Relaxed point defects in LaBi4K5Te10 (I41/a)

Each is one defect in a periodic cell, named by the atoms that it adds and removes. Nearby atoms may have rearranged, and its site needn't be the most stable one. Unless it was free, the lattice is the bulk crystal's, which may come from another functional.

One Te vacancy (Bi16K20La4Te39), relaxed in r2SCAN+rVV10:
79
Lattice="0 0 13.2673 10.4855 -10.4855 -19.9009 10.4855 10.4855 19.9009" pbc="T T T"
K 10.467 -10.46 -13.266
Te 11.419 -7.086 -13.112
Te 8.538 -6.223 -10.06
Bi 11.634 -7.4 -9.959
Te 11.669 -7.464 -6.789
K 12.551 -4.164 -6.722
K 8.398 -6.258 -6.572
Te 5.14 -5.046 -6.522
Te 6.121 -2.112 -3.452
La 15.706 -5.252 -3.409
K 11.521 -7.341 -3.313
La 5.244 -5.236 -3.287
Te 12.708 -4.071 -3.229
K 9.428 -3.146 -3.19
Te 8.255 -6.37 -3.103
Te 16.602 -2.137 -3.147
Te 3.14 -0.884 -0.169
Te 15.625 -5.089 -0.126
Te 13.758 -1.22 -0.12
Bi 12.809 -4.255 -0.004
K 6.34 -2.133 0.023
La 0.028 -0.003 0.006
K 10.521 -0.023 0.031
Bi 16.843 -1.954 0.061
Bi 8.432 -6.029 0.212
Bi 9.325 -3.361 2.823
Te 12.353 -4.278 3.054
Te 16.95 -1.975 3.19
Te 20.775 -0.1 3.241
K 15.709 -5.223 3.284
K 3.163 -1.081 3.312
K 13.614 -1.063 3.339
Bi 7.407 0.981 3.278
Te 6.497 -2.055 3.443
Te 10.267 -0.168 3.39
Bi 17.816 1.123 3.454
Te 7.345 0.902 6.44
Te 17.731 1.286 6.501
Te 9.298 -2.994 6.645
Bi 6.42 -2.125 6.601
K 16.789 -2.062 6.643
La 10.446 -0.024 6.64
K 4.114 2.053 6.563
Bi 14.685 2.102 6.681
Te 3.195 -1.253 6.769
Te 13.584 -0.878 6.811
Te 11.642 3.012 6.795
Te 14.493 2.003 9.837
Bi 3.153 -1.091 9.884
Te 10.663 0.099 9.898
K 17.805 1.04 9.935
K 7.329 1.08 9.916
Bi 13.647 -1.046 9.97
Te 0.176 0.103 10.036
Te 4.004 2.004 10.02
Bi 11.525 3.145 9.978
K 15.676 5.241 9.987
Te 8.565 4.28 10.089
Te 11.439 3.31 13.125
Bi 8.419 4.18 13.244
Bi 4.222 2.073 13.268
K 14.662 2.109 13.293
Te 5.346 5.058 13.297
Bi 12.582 6.324 13.267
Te 17.869 0.907 13.411
Te 7.268 1.196 13.374
Te 4.34 2.121 16.367
Te 8.241 4.061 16.428
Te 12.691 6.401 16.461
K 11.516 3.103 16.584
K 9.409 7.336 16.577
Te 14.833 2.136 16.771
K 8.406 4.179 19.894
Te 15.815 5.064 19.863
K 12.587 6.303 19.935
Te 9.32 7.468 20.052
Bi 9.419 7.346 23.251
Te 12.374 6.215 23.389
Te 9.503 7.148 26.391
